Relaxed structures from a DFT study of these cases:
- Mo(CO)6 adsorbed on a full inhibitor layer of methanethiol (bound by MeSH → CH3S* + ½ H2; 7.8 per nm²) on bare Mo(110)
- the reaction Mo(CO)6 → Mo(CO)5* + CO* at a full inhibitor layer of methanethiol (bound by MeSH → CH3S* + ½ H2; 7.8 per nm²) on bare Mo(110)
- the reaction [CH3S]* + Mo(CO)6 → [CH3S]Mo(CO)5* + CO at a full inhibitor layer of methanethiol (bound by MeSH → CH3S* + ½ H2; 7.8 per nm²) on bare Mo(110)
- Mo(CO)6 adsorbed on a full inhibitor layer of methanethiol (bound by MeSH → CH3S* + ½ H2; 7.8 per nm²), less one molecule per cell, on bare Mo(110)
- the reaction [CH3S]* + Mo(CO)6 → [CH3S]Mo(CO)5* + CO at a full inhibitor layer of methanethiol (bound by MeSH → CH3S* + ½ H2; 7.8 per nm²), less one molecule per cell, on bare Mo(110)
- the reaction Mo(CO)6 → Mo(CO)5* + CO* at a full inhibitor layer of methanethiol (bound by MeSH → CH3S* + ½ H2; 7.8 per nm²), less one molecule per cell, on bare Mo(110)

They can include metastable forms and reference structures, such as a clean host or a free molecule. Learned potentials proposed many of the starting structures, and made any amorphous part.

A slab (C18H36Mo89O6S12), relaxed in r2SCAN+rVV10 with the first 44 atoms held:
161
Lattice="12.9631 0 0 -6.1003 11.8623 0 0 0 32.5" pbc="T T F"
Mo 6.482 0 6
Mo 9.15 0.539 6
Mo 11.819 1.078 6
Mo 1.525 1.618 6
Mo 4.194 2.157 6
Mo 6.863 2.696 6
Mo 9.532 3.235 6
Mo -0.762 3.774 6
Mo 1.906 4.314 6
Mo 4.575 4.853 6
Mo 7.244 5.392 6
Mo -3.05 5.931 6
Mo -0.381 6.47 6
Mo 2.288 7.01 6
Mo 4.957 7.549 6
Mo 7.625 8.088 6
Mo -2.669 8.627 6
Mo 0 9.166 6
Mo 2.669 9.706 6
Mo 5.338 10.245 6
Mo -4.957 10.784 6
Mo -2.288 11.323 6
Mo 0 0 8.223
Mo 2.669 0.539 8.223
Mo 5.338 1.078 8.223
Mo 8.007 1.618 8.223
Mo 10.676 2.157 8.223
Mo 0.381 2.696 8.223
Mo 3.05 3.235 8.223
Mo 5.719 3.774 8.223
Mo 8.388 4.314 8.223
Mo -1.906 4.853 8.223
Mo 0.763 5.392 8.223
Mo 3.431 5.931 8.223
Mo 6.1 6.47 8.223
Mo 8.769 7.01 8.223
Mo -1.525 7.549 8.223
Mo 1.144 8.088 8.223
Mo 3.813 8.627 8.223
Mo 6.482 9.166 8.223
Mo -3.813 9.706 8.223
Mo -1.144 10.245 8.223
Mo 1.525 10.784 8.223
Mo 4.194 11.323 8.223
Mo 11.836 1.056 10.415
Mo 1.529 1.611 10.436
Mo 4.185 2.152 10.442
Mo 9.516 3.243 10.392
Mo 1.87 4.315 10.443
Mo 4.609 4.837 10.421
Mo 2.305 6.986 10.417
Mo 4.961 7.541 10.436
Mo 7.616 8.084 10.44
Mo -0.014 9.174 10.393
Mo 5.301 10.247 10.442
Mo -4.922 10.768 10.419
Mo 6.526 0.004 10.474
Mo 9.154 0.543 10.531
Mo 6.86 2.657 10.456
Mo -0.756 3.764 10.496
Mo 7.231 5.431 10.454
Mo -3.007 5.936 10.474
Mo -0.376 6.475 10.531
Mo -2.672 8.587 10.457
Mo 2.675 9.695 10.495
Mo -2.301 11.362 10.451
Mo 0.011 0.014 12.507
Mo 3.039 3.218 12.528
Mo 8.318 4.322 12.478
Mo 3.44 5.948 12.514
Mo 6.472 9.151 12.527
Mo -1.216 10.256 12.476
Mo 5.683 3.829 12.636
Mo -3.848 9.762 12.633
Mo 8.052 1.704 12.73
Mo 10.709 2.143 12.652
Mo 0.366 2.724 12.666
Mo -1.998 4.842 12.689
Mo -1.475 7.641 12.728
Mo 1.189 8.062 12.655
Mo 3.804 8.657 12.662
Mo 1.433 10.769 12.692
Mo 2.658 0.494 12.777
Mo 5.369 1.128 12.758
Mo 0.784 5.306 12.794
Mo 6.087 6.423 12.779
Mo 8.799 7.061 12.764
Mo 4.216 11.242 12.79
S 11.685 0.721 14.325
S 9.383 3.234 14.324
S 2.146 6.637 14.342
S -0.135 9.171 14.314
S 3.816 1.941 14.38
S 7.239 7.874 14.383
S 7.015 0.477 14.472
S -2.519 6.415 14.463
S 0.116 3.95 14.786
S 5.369 5.037 14.757
S 3.542 9.885 14.776
S -4.159 10.971 14.756
H -1.865 11.115 15.543
H 2.413 4.017 15.621
H 7.662 5.173 15.557
H 5.828 9.97 15.65
C 6.741 4.743 15.947
C -2.779 10.673 15.934
C 1.457 3.675 16.012
H 6.865 3.666 16.049
H -2.645 9.595 16.016
C 4.864 9.635 16.029
C 11.941 0.852 16.128
C 9.802 3.295 16.118
C 0.265 9.234 16.11
C 7.513 0.685 16.227
C 4.137 1.931 16.19
H 1.5 2.603 16.2
H 10.822 3.673 16.181
C -2.063 6.635 16.225
C 2.387 6.769 16.151
C 7.554 7.869 16.193
H 4.903 8.567 16.236
H 1.294 9.584 16.184
H 8.535 0.313 16.296
H -1.039 6.272 16.318
H 12.773 0.189 16.362
H 4.989 1.286 16.379
H -0.77 1.887 16.352
H 3.212 6.101 16.397
H 8.381 7.196 16.394
H 2.645 7.802 16.371
H 7.459 1.736 16.503
H 9.729 2.295 16.535
H 4.357 2.96 16.474
H -2.137 7.686 16.496
H 0.158 8.24 16.532
H 7.807 8.893 16.47
H 11.033 0.544 16.641
H 9.098 3.961 16.612
H -0.426 9.923 16.59
H 3.257 1.563 16.711
H 1.474 6.471 16.664
H 6.658 7.539 16.712
H 6.863 0.089 16.867
H 1.21 4.198 16.938
H 6.487 5.179 16.916
H -2.717 6.031 16.852
H 4.598 10.171 16.942
H -3.032 11.092 16.909
O 1.461 0.695 18.416
O -0.949 4.581 18.522
O 9.748 0.618 18.906
C 0.653 1.15 19.088
C -0.875 3.638 19.168
C 10.657 1.1 19.41
Mo -0.72 1.984 20.366
C 0.839 2.889 21.355
C 12.418 0.336 21.588
C 10.925 2.834 21.696
O 1.707 3.399 21.896
O 6.419 11.282 22.263
O 10.197 3.31 22.437

A slab (C18H36Mo89O6S12), relaxed in r2SCAN+rVV10 with the first 44 atoms held:
161
Lattice="12.9631 0 0 -6.1003 11.8623 0 0 0 32.5" pbc="T T F"
Mo 6.482 0 6
Mo 9.15 0.539 6
Mo 11.819 1.078 6
Mo 1.525 1.618 6
Mo 4.194 2.157 6
Mo 6.863 2.696 6
Mo 9.532 3.235 6
Mo -0.762 3.774 6
Mo 1.906 4.314 6
Mo 4.575 4.853 6
Mo 7.244 5.392 6
Mo -3.05 5.931 6
Mo -0.381 6.47 6
Mo 2.288 7.01 6
Mo 4.957 7.549 6
Mo 7.625 8.088 6
Mo -2.669 8.627 6
Mo 0 9.166 6
Mo 2.669 9.706 6
Mo 5.338 10.245 6
Mo -4.957 10.784 6
Mo -2.288 11.323 6
Mo 0 0 8.223
Mo 2.669 0.539 8.223
Mo 5.338 1.078 8.223
Mo 8.007 1.618 8.223
Mo 10.676 2.157 8.223
Mo 0.381 2.696 8.223
Mo 3.05 3.235 8.223
Mo 5.719 3.774 8.223
Mo 8.388 4.314 8.223
Mo -1.906 4.853 8.223
Mo 0.763 5.392 8.223
Mo 3.431 5.931 8.223
Mo 6.1 6.47 8.223
Mo 8.769 7.01 8.223
Mo -1.525 7.549 8.223
Mo 1.144 8.088 8.223
Mo 3.813 8.627 8.223
Mo 6.482 9.166 8.223
Mo -3.813 9.706 8.223
Mo -1.144 10.245 8.223
Mo 1.525 10.784 8.223
Mo 4.194 11.323 8.223
Mo 6.511 0.004 10.446
Mo 11.844 1.069 10.415
Mo 4.176 2.152 10.442
Mo 9.509 3.243 10.404
Mo 1.861 4.314 10.449
Mo 4.61 4.832 10.417
Mo -3.021 5.935 10.446
Mo 2.313 7 10.416
Mo 7.606 8.083 10.441
Mo -0.021 9.173 10.404
Mo 5.292 10.245 10.448
Mo -4.921 10.762 10.415
Mo 9.166 0.552 10.519
Mo 1.525 1.618 10.452
Mo 6.857 2.66 10.459
Mo -0.75 3.764 10.505
Mo 7.235 5.427 10.46
Mo -0.365 6.484 10.519
Mo 4.956 7.549 10.452
Mo -2.675 8.591 10.459
Mo 2.681 9.695 10.505
Mo -2.297 11.358 10.459
Mo 3.038 3.214 12.544
Mo 8.345 4.296 12.512
Mo 3.45 5.902 12.48
Mo 6.469 9.146 12.543
Mo -1.187 10.227 12.511
Mo -6.079 11.832 12.476
Mo 5.684 3.822 12.626
Mo -1.939 4.898 12.592
Mo -3.847 9.753 12.624
Mo 1.491 10.828 12.594
Mo 7.992 1.639 12.749
Mo 10.61 2.216 12.679
Mo 0.309 2.737 12.745
Mo -1.537 7.571 12.747
Mo 1.086 8.142 12.681
Mo 3.741 8.668 12.747
Mo 4.282 11.336 12.748
Mo 2.663 0.482 12.767
Mo 5.353 1.103 12.763
Mo 0.851 5.403 12.752
Mo 6.094 6.413 12.769
Mo 8.783 7.036 12.764
S 11.947 1.039 14.288
S 2.417 6.965 14.303
S 3.799 1.921 14.382
S 9.168 3.071 14.389
S 7.229 7.854 14.383
S -0.358 9.004 14.385
S 6.93 0.346 14.485
S -2.604 6.279 14.48
S 5.366 5.02 14.745
S -4.162 10.953 14.745
S 0.182 4.175 14.785
S 3.614 10.112 14.781
H 2.497 4.203 15.582
H 7.644 5.124 15.61
H 5.926 10.154 15.59
H -1.881 11.057 15.592
C 1.538 3.878 15.987
C 6.696 4.743 15.986
C 4.967 9.819 15.987
C -2.825 10.671 15.975
C 12.18 1.074 16.099
C 9.703 3.136 16.148
H 6.779 3.668 16.141
C 2.648 7.005 16.116
C 0.169 9.071 16.146
H -2.738 9.595 16.119
C 7.371 0.654 16.241
C 4.073 1.917 16.195
H 1.567 2.809 16.187
H 10.673 3.635 16.151
C -2.177 6.599 16.235
C 7.506 7.856 16.196
H 5.004 8.749 16.176
H 1.143 9.562 16.154
H 0.119 0.491 16.287
H 3.545 6.416 16.311
H 8.399 0.309 16.355
H 4.891 1.24 16.415
H -0.663 2.111 16.408
H -1.147 6.263 16.356
H 8.312 7.166 16.421
H 2.775 8.042 16.419
H 7.285 1.713 16.473
H 9.78 2.126 16.539
H 4.323 2.94 16.476
H -2.276 7.658 16.461
H 0.238 8.062 16.541
H 7.773 8.876 16.471
H 11.315 0.615 16.57
H 1.781 6.556 16.594
H 3.165 1.59 16.695
H 8.968 3.706 16.714
H 6.591 7.549 16.697
H -0.566 9.647 16.705
H 6.715 0.064 16.881
H 1.31 4.409 16.914
H 6.425 5.228 16.926
H -2.827 6.002 16.874
H 4.728 10.339 16.918
H -3.092 11.148 16.919
O -0.989 4.455 18.442
O 1.519 0.678 18.591
O 9.836 0.377 18.768
C -0.944 3.531 19.118
C 0.66 1.114 19.21
C 10.674 0.929 19.323
Mo -0.829 1.914 20.371
C 0.611 2.903 21.458
C 12.276 0.304 21.644
C 10.675 2.742 21.562
O 1.41 3.457 22.057
O 9.862 3.201 22.22
O 6.259 11.272 22.35

A slab (C18H36Mo89O6S12), relaxed in r2SCAN+rVV10 with the first 44 atoms held:
161
Lattice="12.9631 0 0 -6.1003 11.8623 0 0 0 32.5" pbc="T T F"
Mo 6.482 0 6
Mo 9.15 0.539 6
Mo 11.819 1.078 6
Mo 1.525 1.618 6
Mo 4.194 2.157 6
Mo 6.863 2.696 6
Mo 9.532 3.235 6
Mo -0.762 3.774 6
Mo 1.906 4.314 6
Mo 4.575 4.853 6
Mo 7.244 5.392 6
Mo -3.05 5.931 6
Mo -0.381 6.47 6
Mo 2.288 7.01 6
Mo 4.957 7.549 6
Mo 7.625 8.088 6
Mo -2.669 8.627 6
Mo 0 9.166 6
Mo 2.669 9.706 6
Mo 5.338 10.245 6
Mo -4.957 10.784 6
Mo -2.288 11.323 6
Mo 0 0 8.223
Mo 2.669 0.539 8.223
Mo 5.338 1.078 8.223
Mo 8.007 1.618 8.223
Mo 10.676 2.157 8.223
Mo 0.381 2.696 8.223
Mo 3.05 3.235 8.223
Mo 5.719 3.774 8.223
Mo 8.388 4.314 8.223
Mo -1.906 4.853 8.223
Mo 0.763 5.392 8.223
Mo 3.431 5.931 8.223
Mo 6.1 6.47 8.223
Mo 8.769 7.01 8.223
Mo -1.525 7.549 8.223
Mo 1.144 8.088 8.223
Mo 3.813 8.627 8.223
Mo 6.482 9.166 8.223
Mo -3.813 9.706 8.223
Mo -1.144 10.245 8.223
Mo 1.525 10.784 8.223
Mo 4.194 11.323 8.223
Mo 11.838 1.057 10.414
Mo 1.529 1.61 10.436
Mo 4.184 2.153 10.442
Mo 9.518 3.244 10.393
Mo 1.87 4.315 10.444
Mo 4.609 4.836 10.419
Mo 2.305 6.985 10.416
Mo 4.963 7.538 10.431
Mo 7.616 8.084 10.44
Mo -0.013 9.174 10.394
Mo 5.3 10.248 10.44
Mo -4.923 10.768 10.416
Mo -2.301 11.363 10.449
Mo 6.527 0.005 10.478
Mo 9.153 0.541 10.536
Mo 6.86 2.656 10.456
Mo -0.755 3.764 10.496
Mo 7.233 5.431 10.451
Mo -3.005 5.937 10.477
Mo -0.377 6.474 10.534
Mo -2.672 8.586 10.456
Mo 2.675 9.694 10.493
Mo 0.009 0.013 12.508
Mo 3.042 3.217 12.529
Mo 8.315 4.328 12.476
Mo 3.437 5.947 12.516
Mo 6.472 9.151 12.526
Mo -1.223 10.262 12.474
Mo 5.683 3.83 12.632
Mo 3.806 8.653 12.649
Mo -3.849 9.76 12.63
Mo 8.06 1.716 12.733
Mo 10.718 2.14 12.651
Mo 0.366 2.723 12.665
Mo -2.003 4.843 12.701
Mo -1.468 7.65 12.731
Mo 1.192 8.053 12.653
Mo 1.425 10.764 12.714
Mo 2.653 0.489 12.778
Mo 5.367 1.13 12.766
Mo 0.781 5.304 12.796
Mo 6.082 6.422 12.776
Mo 8.797 7.062 12.768
Mo 4.218 11.249 12.78
S 11.689 0.715 14.335
S 9.398 3.241 14.319
S 2.146 6.63 14.349
S -0.126 9.18 14.308
S 3.799 1.933 14.386
S 7.227 7.869 14.381
S 7.014 0.497 14.467
S -2.517 6.429 14.462
S 3.484 9.894 14.722
S 0.103 3.95 14.78
S 5.368 5.028 14.752
S -4.167 10.957 14.752
H 2.39 4.044 15.647
H 7.661 5.145 15.551
H -1.882 11.099 15.578
H 5.791 9.958 15.667
C 6.734 4.735 15.947
C -2.802 10.647 15.946
C 1.43 3.699 16.027
H -2.667 9.568 16.013
C 4.804 9.647 16.008
C 11.976 0.851 16.133
C 9.774 3.236 16.118
H 6.841 3.656 16.06
C 0.243 9.175 16.104
C 7.451 0.632 16.242
C 4.096 1.915 16.198
H 1.477 2.63 16.227
H 10.792 3.61 16.222
C -2.106 6.578 16.243
C 2.423 6.775 16.152
C 7.524 7.866 16.189
H 1.26 9.548 16.213
H 8.463 0.233 16.336
H -0.726 1.885 16.347
H 4.799 8.59 16.259
H 12.807 0.184 16.363
H 4.938 1.263 16.4
H 3.265 6.124 16.388
H -1.094 6.187 16.351
H 8.319 7.16 16.408
H 2.666 7.814 16.363
H 9.694 2.222 16.497
H 4.319 2.941 16.491
H 0.164 8.161 16.481
H 7.817 8.879 16.463
H 7.413 1.672 16.557
H 9.059 3.881 16.623
H -2.161 7.62 16.552
H -0.47 9.82 16.612
H 11.078 0.56 16.672
H 3.205 1.554 16.706
H 1.529 6.471 16.692
H 6.611 7.577 16.701
H 6.766 0.029 16.837
H -2.797 5.972 16.827
H 4.482 10.297 16.849
H 1.164 4.225 16.945
H 6.481 5.185 16.909
H -3.075 11.046 16.925
O -5.327 10.523 18.8
O 5.253 6.562 18.863
C 5.027 7.69 18.866
C 2.59 9.144 18.937
Mo 4.555 9.677 18.932
C 6.529 10.217 18.85
O 1.482 8.839 18.99
C 3.966 11.626 19.004
O 9.699 0.852 19.078
C 4.581 9.63 20.88
O 4.598 9.611 22.031
O 2.059 0.121 24.843
C 2.51 0.317 25.856

A slab (C18H36Mo89O6S12), relaxed in r2SCAN+rVV10 with the first 44 atoms held:
161
Lattice="12.9631 0 0 -6.1003 11.8623 0 0 0 32.5" pbc="T T F"
Mo 6.482 0 6
Mo 9.15 0.539 6
Mo 11.819 1.078 6
Mo 1.525 1.618 6
Mo 4.194 2.157 6
Mo 6.863 2.696 6
Mo 9.532 3.235 6
Mo -0.762 3.774 6
Mo 1.906 4.314 6
Mo 4.575 4.853 6
Mo 7.244 5.392 6
Mo -3.05 5.931 6
Mo -0.381 6.47 6
Mo 2.288 7.01 6
Mo 4.957 7.549 6
Mo 7.625 8.088 6
Mo -2.669 8.627 6
Mo 0 9.166 6
Mo 2.669 9.706 6
Mo 5.338 10.245 6
Mo -4.957 10.784 6
Mo -2.288 11.323 6
Mo 0 0 8.223
Mo 2.669 0.539 8.223
Mo 5.338 1.078 8.223
Mo 8.007 1.618 8.223
Mo 10.676 2.157 8.223
Mo 0.381 2.696 8.223
Mo 3.05 3.235 8.223
Mo 5.719 3.774 8.223
Mo 8.388 4.314 8.223
Mo -1.906 4.853 8.223
Mo 0.763 5.392 8.223
Mo 3.431 5.931 8.223
Mo 6.1 6.47 8.223
Mo 8.769 7.01 8.223
Mo -1.525 7.549 8.223
Mo 1.144 8.088 8.223
Mo 3.813 8.627 8.223
Mo 6.482 9.166 8.223
Mo -3.813 9.706 8.223
Mo -1.144 10.245 8.223
Mo 1.525 10.784 8.223
Mo 4.194 11.323 8.223
Mo 6.504 0.004 10.439
Mo 11.851 1.078 10.423
Mo 4.173 2.153 10.445
Mo 9.513 3.234 10.419
Mo 1.867 4.316 10.437
Mo 4.61 4.834 10.422
Mo -3.025 5.934 10.438
Mo 2.319 7.007 10.419
Mo 7.603 8.085 10.443
Mo -0.022 9.169 10.415
Mo 5.296 10.247 10.43
Mo -4.928 10.769 10.427
Mo 9.163 0.559 10.496
Mo 1.526 1.613 10.461
Mo 6.854 2.66 10.463
Mo -0.752 3.76 10.495
Mo 7.242 5.419 10.47
Mo -0.363 6.49 10.501
Mo 4.959 7.543 10.454
Mo -2.681 8.592 10.464
Mo 2.675 9.688 10.485
Mo -2.296 11.352 10.47
Mo 8.356 4.285 12.531
Mo 3.432 5.899 12.497
Mo 6.46 9.167 12.549
Mo -1.184 10.222 12.527
Mo 6.841 11.838 12.51
Mo 3.046 3.229 12.556
Mo 5.69 3.818 12.628
Mo -1.921 4.893 12.563
Mo -3.85 9.747 12.633
Mo 1.504 10.826 12.572
Mo 8.001 1.626 12.748
Mo 10.646 2.175 12.722
Mo 0.836 5.421 12.692
Mo 1.094 8.13 12.703
Mo 3.764 8.68 12.749
Mo 4.238 11.334 12.655
Mo 2.659 0.468 12.773
Mo 5.351 1.092 12.767
Mo 0.347 2.776 12.765
Mo 6.099 6.403 12.767
Mo 8.787 7.019 12.76
Mo -1.538 7.557 12.751
S 2.574 7.112 14.33
S 12.185 1.24 14.351
S 3.784 1.905 14.379
S 9.161 2.999 14.404
S 7.225 7.851 14.362
S -0.387 8.937 14.397
S 6.916 0.313 14.461
S -2.619 6.237 14.457
S 3.632 10.209 14.729
S 0.238 4.303 14.78
S 5.396 5.001 14.753
S -4.14 10.925 14.76
H 2.571 4.417 15.527
H 5.988 10.337 15.524
H 7.677 5.059 15.636
H -1.855 10.985 15.624
C 5.02 10.04 15.933
C 1.625 4.087 15.958
C 6.712 4.713 16.006
C -2.814 10.63 15.999
C -0.467 1.309 16.148
C 2.896 7.205 16.127
C 4.004 1.9 16.195
C 9.639 2.871 16.169
H 1.684 3.033 16.21
H 6.759 3.638 16.178
C 7.426 7.853 16.175
C 0.101 8.832 16.159
H -2.762 9.553 16.158
C 7.235 0.517 16.255
H 0.511 0.848 16.295
H 10.555 3.452 16.281
C -2.328 6.473 16.25
H 3.858 6.713 16.277
H 5.047 9.008 16.27
H 1.029 9.394 16.251
H 8.248 0.151 16.427
H 4.809 1.218 16.444
H 9.816 1.827 16.41
H -1.318 6.109 16.439
H 8.214 7.159 16.443
H 0.255 7.789 16.422
H 2.926 8.253 16.416
H 7.142 1.562 16.542
H -0.479 2.348 16.467
H 4.249 2.921 16.488
H -2.425 7.523 16.52
H 7.686 8.87 16.468
H 6.488 7.545 16.63
H 11.735 0.736 16.67
H 3.078 1.575 16.664
H 2.115 6.676 16.666
H 8.847 3.279 16.793
H 9.917 5.871 16.806
H -0.676 9.274 16.78
H 4.747 10.742 16.753
H 0.428 11.761 16.809
H 1.397 4.65 16.866
H 6.443 5.219 16.935
H -3.08 11.118 16.937
C 2.77 9.868 18.834
C 6.805 10.483 18.792
O -5.026 10.68 18.753
O 5.162 6.981 18.913
C 5.044 8.125 18.858
O 1.63 9.717 18.853
Mo 4.789 10.15 18.868
C 10.543 0.296 18.986
O 10.323 1.416 19.125
C 8.549 7.292 19.379
O 8.117 7.703 20.333
C 4.801 10.1 20.814
O 4.812 10.079 21.965

A slab (C12H36Mo88S12), relaxed in r2SCAN+rVV10 with the first 44 atoms held:
148
Lattice="12.9631 0 0 -6.1003 11.8623 0 0 0 25" pbc="T T F"
Mo 6.482 0 6
Mo 9.15 0.539 6
Mo 11.819 1.078 6
Mo 1.525 1.618 6
Mo 4.194 2.157 6
Mo 6.863 2.696 6
Mo 9.532 3.235 6
Mo -0.762 3.774 6
Mo 1.906 4.314 6
Mo 4.575 4.853 6
Mo 7.244 5.392 6
Mo -3.05 5.931 6
Mo -0.381 6.47 6
Mo 2.288 7.01 6
Mo 4.957 7.549 6
Mo 7.625 8.088 6
Mo -2.669 8.627 6
Mo 0 9.166 6
Mo 2.669 9.706 6
Mo 5.338 10.245 6
Mo -4.957 10.784 6
Mo -2.288 11.323 6
Mo 0 0 8.223
Mo 2.669 0.539 8.223
Mo 5.338 1.078 8.223
Mo 8.007 1.618 8.223
Mo 10.676 2.157 8.223
Mo 0.381 2.696 8.223
Mo 3.05 3.235 8.223
Mo 5.719 3.774 8.223
Mo 8.388 4.314 8.223
Mo -1.906 4.853 8.223
Mo 0.763 5.392 8.223
Mo 3.431 5.931 8.223
Mo 6.1 6.47 8.223
Mo 8.769 7.01 8.223
Mo -1.525 7.549 8.223
Mo 1.144 8.088 8.223
Mo 3.813 8.627 8.223
Mo 6.482 9.166 8.223
Mo -3.813 9.706 8.223
Mo -1.144 10.245 8.223
Mo 1.525 10.784 8.223
Mo 4.194 11.323 8.223
Mo 6.507 0.003 10.439
Mo 11.85 1.076 10.418
Mo 4.173 2.152 10.444
Mo 9.51 3.239 10.411
Mo 1.865 4.314 10.436
Mo 4.606 4.836 10.425
Mo -3.026 5.935 10.438
Mo 2.317 7.007 10.422
Mo 7.605 8.084 10.443
Mo -0.02 9.166 10.415
Mo 5.297 10.247 10.44
Mo -4.922 10.765 10.421
Mo 9.168 0.558 10.505
Mo 1.527 1.614 10.456
Mo 6.854 2.661 10.463
Mo -0.755 3.758 10.492
Mo 7.235 5.423 10.467
Mo -0.367 6.489 10.5
Mo 4.957 7.545 10.46
Mo -2.676 8.592 10.463
Mo 2.679 9.692 10.497
Mo -2.292 11.352 10.467
Mo 8.351 4.291 12.523
Mo 3.416 5.906 12.499
Mo -1.174 10.219 12.526
Mo 6.866 11.834 12.492
Mo 3.032 3.229 12.551
Mo 5.68 3.821 12.63
Mo -1.924 4.892 12.567
Mo 6.471 9.159 12.553
Mo -3.846 9.75 12.627
Mo 1.508 10.822 12.565
Mo 7.991 1.624 12.748
Mo 10.621 2.201 12.704
Mo 0.818 5.403 12.682
Mo -1.537 7.554 12.747
Mo 1.105 8.11 12.714
Mo 4.267 11.349 12.697
Mo 2.668 0.473 12.768
Mo 5.355 1.092 12.759
Mo 0.332 2.756 12.759
Mo 6.093 6.405 12.77
Mo 8.785 7.026 12.761
Mo 3.77 8.701 12.768
S 12.096 1.178 14.316
S 2.617 7.145 14.337
S 3.798 1.916 14.371
S 9.147 3.025 14.397
S 7.226 7.843 14.375
S -0.374 8.945 14.396
S 6.918 0.304 14.468
S -2.615 6.238 14.468
S 0.231 4.271 14.782
S 5.381 5.006 14.755
S 3.661 10.22 14.789
S -4.146 10.937 14.753
H 2.566 4.36 15.528
H 7.663 5.099 15.627
H 5.991 10.314 15.554
H -1.861 11.017 15.621
C 1.618 4.034 15.958
C 6.712 4.711 15.991
C 5.047 9.949 15.959
C -2.816 10.645 15.992
C -0.612 1.217 16.125
H 6.794 3.633 16.124
C 2.883 7.187 16.145
H 5.116 8.881 16.138
H -2.746 9.569 16.142
C 7.299 0.597 16.242
C 4.042 1.911 16.187
H 1.668 2.975 16.198
C 9.672 3.022 16.159
H 10.61 3.575 16.196
C -2.231 6.534 16.241
C 7.474 7.842 16.192
C 0.146 8.923 16.159
H 1.072 9.496 16.208
H 0.323 0.684 16.299
H 3.835 6.681 16.312
H 8.323 0.25 16.384
H 4.854 1.231 16.422
H -0.552 2.256 16.441
H -1.205 6.192 16.382
H 8.291 7.169 16.427
H 7.205 1.654 16.483
H 9.813 1.996 16.488
H 4.289 2.933 16.474
H -2.331 7.59 16.48
H 0.311 7.895 16.467
H 2.913 8.225 16.467
H 7.715 8.867 16.476
H 11.526 0.703 16.611
H 2.078 6.644 16.635
H 3.123 1.585 16.668
H 6.559 7.511 16.676
H 8.904 3.513 16.755
H -0.633 9.386 16.765
H 1.397 4.592 16.871
H 6.437 5.177 16.94
H -2.906 5.933 16.851
H 4.81 10.451 16.899
H -3.084 11.128 16.934
H 0.52 11.861 16.85
